Relaxed surfaces of FeCo7 (Fm-3m)

Miller indices refer to the conventional cell with roughly a = 7.1 Å. A slab's termination, or an adsorbate's site, needn't be the most stable one. Unless it was free, the lattice is the bulk crystal's, which may come from another functional.

A (111) slab with O added as an adsorbate (Co63Fe9O, net moment 139.8 μB), relaxed in r2SCAN with the first 36 atoms held:
73
Lattice="0 8.6364 0 -7.4793 4.3182 0 0 0 24.318" pbc="T T F"
Co -2.493 1.439 5.933
Co 0 1.433 5.874
Co -6.239 3.602 5.874
Co -3.734 3.602 5.874
Co -1.252 3.602 5.874
Co -4.986 5.758 5.933
Co -2.493 5.751 5.874
Co 0 5.758 5.933
Co -6.227 7.92 5.874
Co -3.746 7.92 5.874
Co -1.241 7.92 5.874
Co -4.986 10.069 5.874
Fe -4.986 2.879 7.829
Fe 0 2.879 7.829
Fe -2.493 7.197 7.829
Co -1.242 0.717 7.862
Co -2.493 2.885 7.862
Co -6.238 5.035 7.862
Co -3.735 5.035 7.862
Co -1.252 5.035 7.862
Co -4.986 7.203 7.862
Co 0 7.203 7.862
Co -6.228 9.353 7.862
Co -3.745 9.353 7.862
Co 0 0 9.891
Co -3.74 2.159 9.891
Co -1.247 2.159 9.891
Co -4.986 4.318 9.891
Co -2.493 4.318 9.891
Co 0 4.318 9.891
Co -6.233 6.477 9.891
Co -3.74 6.477 9.891
Co -1.247 6.477 9.891
Co -4.986 8.636 9.891
Co -2.493 8.636 9.891
Co -6.233 10.795 9.891
Co -0.007 1.444 11.93
Co -6.236 3.61 11.919
Co -3.742 3.597 11.91
Co -1.245 3.59 11.93
Co -2.485 5.749 11.919
Co -3.75 7.91 11.933
Co -1.249 7.915 11.91
Co -4.997 10.07 11.933
Fe -2.511 10.065 11.941
Fe -4.988 5.762 11.959
Co -6.235 7.915 11.953
Fe -7.477 10.072 11.959
Co -4.993 2.885 13.92
Co -2.508 2.882 13.944
Co -2.491 7.188 13.92
Co -1.251 9.341 13.944
Co -0.005 2.876 13.996
Co -6.259 5.044 13.987
Co -3.731 5.02 13.952
Co -1.254 5.012 13.987
Co -5.001 7.207 14.04
Co -0.011 7.213 13.952
Co -6.231 9.338 14.04
Co -3.773 9.337 14.004
Co -1.329 2.111 15.894
Co -3.744 2.183 15.917
Co -4.982 4.34 15.91
Co -3.684 6.459 15.9
Co -1.225 6.469 15.91
Co -2.475 8.621 15.917
Co -6.221 10.853 15.9
Fe -2.504 4.313 16.009
Fe -0.01 8.629 16.009
Co -0.038 4.363 16.071
Co -6.212 6.422 16.071
Fe -4.901 8.686 16.17
O -6.262 7.9 17.199

A (111) slab with O added as an adsorbate (Co63Fe9O, net moment 140 μB), relaxed in r2SCAN with the first 36 atoms held:
73
Lattice="0 8.6364 0 -7.4793 4.3182 0 0 0 24.318" pbc="T T F"
Fe 0 0 5.788
Fe -2.493 4.318 5.788
Fe -4.986 8.636 5.788
Co -3.738 2.158 5.89
Co -1.248 2.158 5.89
Co -4.986 4.32 5.89
Co 0 4.32 5.89
Co -6.231 6.476 5.89
Co -3.741 6.476 5.89
Co -1.245 6.476 5.89
Co -2.493 8.638 5.89
Co -6.234 10.795 5.89
Co -1.237 0.714 7.848
Co -2.493 2.89 7.848
Co -6.242 5.032 7.848
Co -3.73 5.032 7.848
Co -1.256 5.032 7.848
Co -4.986 7.208 7.848
Co 0 7.208 7.848
Co -6.223 9.351 7.848
Co -3.749 9.351 7.848
Co -4.986 2.879 7.877
Co 0 2.879 7.877
Co -2.493 7.197 7.877
Fe -2.493 1.439 9.891
Co 0 1.439 9.891
Co -6.233 3.598 9.891
Co -3.74 3.598 9.891
Co -1.247 3.598 9.891
Fe -4.986 5.758 9.891
Co -2.493 5.758 9.891
Fe 0 5.758 9.891
Co -6.233 7.917 9.891
Co -3.74 7.917 9.891
Co -1.247 7.917 9.891
Co -4.986 10.076 9.891
Co -0.013 0.007 11.917
Co -1.252 2.168 11.938
Co -4.988 4.312 11.941
Co -2.492 4.312 11.926
Co -6.237 6.478 11.913
Co -3.735 6.465 11.926
Co -1.249 6.481 11.913
Co -7.467 8.639 11.926
Co -4.981 8.638 11.926
Co -2.503 8.637 11.938
Co -6.228 10.8 11.941
Co -3.748 2.164 11.963
Co -6.247 5.043 13.942
Co -1.232 5.039 13.92
Co -4.98 7.184 13.92
Co -0.011 7.207 13.942
Co -1.257 0.726 13.961
Co -2.488 2.879 14.017
Co -3.721 5.015 13.978
Fe -7.465 7.202 13.958
Fe -2.49 7.182 13.958
Co -6.203 9.351 13.978
Co -3.737 9.351 14.017
Fe -4.988 2.88 14.082
Co -0.015 1.453 15.921
Co -1.204 3.639 15.911
Co -5.003 5.758 15.867
Co -2.475 5.75 15.921
Co -0.009 5.772 15.867
Co -6.218 7.905 15.921
Co -3.753 7.859 15.911
Co -1.266 7.923 15.921
Co -2.466 1.424 16.03
Co -6.313 3.645 15.955
Co -3.742 3.691 16.135
Co -5.068 10.032 16.135
O -3.742 2.161 17.173

A (111) slab with O added as an adsorbate (Co63Fe9O, net moment 139.7 μB), relaxed in r2SCAN with the first 36 atoms held:
73
Lattice="0 8.6364 0 -7.4793 4.3182 0 0 0 24.318" pbc="T T F"
Co -2.493 1.439 5.933
Co 0 1.433 5.874
Co -6.239 3.602 5.874
Co -3.734 3.602 5.874
Co -1.252 3.602 5.874
Co -4.986 5.758 5.933
Co -2.493 5.751 5.874
Co 0 5.758 5.933
Co -6.227 7.92 5.874
Co -3.746 7.92 5.874
Co -1.241 7.92 5.874
Co -4.986 10.069 5.874
Fe -4.986 2.879 7.829
Fe 0 2.879 7.829
Fe -2.493 7.197 7.829
Co -1.242 0.717 7.862
Co -2.493 2.885 7.862
Co -6.238 5.035 7.862
Co -3.735 5.035 7.862
Co -1.252 5.035 7.862
Co -4.986 7.203 7.862
Co 0 7.203 7.862
Co -6.228 9.353 7.862
Co -3.745 9.353 7.862
Co 0 0 9.891
Co -3.74 2.159 9.891
Co -1.247 2.159 9.891
Co -4.986 4.318 9.891
Co -2.493 4.318 9.891
Co 0 4.318 9.891
Co -6.233 6.477 9.891
Co -3.74 6.477 9.891
Co -1.247 6.477 9.891
Co -4.986 8.636 9.891
Co -2.493 8.636 9.891
Co -6.233 10.795 9.891
Co -0.006 1.437 11.938
Co -6.234 3.599 11.919
Co -3.736 3.597 11.927
Co -1.253 3.597 11.925
Fe -4.99 5.757 11.945
Co -2.496 5.763 11.917
Fe -0.002 5.762 11.945
Co -6.239 7.917 11.917
Co -3.742 7.923 11.925
Co -1.247 7.924 11.938
Co -4.983 10.074 11.927
Fe -2.491 1.438 11.974
Co -4.988 2.88 13.937
Co -0.01 2.885 13.938
Co -2.504 7.202 13.938
Co -1.23 0.71 14.042
Co -2.485 2.891 14.004
Co -6.25 5.021 13.982
Co -3.733 5.037 13.96
Co -1.268 5.036 13.954
Co -4.995 7.216 13.954
Co -3.746 9.343 14.004
Co -6.228 9.351 13.96
Co -7.474 11.538 13.982
Co -3.803 2.195 15.921
Co -4.981 4.331 15.925
Co -0.014 4.339 15.905
Co -1.241 6.447 15.893
Co -6.204 6.487 15.893
Co -3.765 6.479 15.905
Co -6.242 10.784 15.925
Co -1.231 2.236 16.031
Fe -2.521 4.354 16.014
Fe -5.031 8.642 16.014
Co -2.552 8.584 16.031
Fe -7.432 4.291 16.179
O -1.318 0.761 17.175
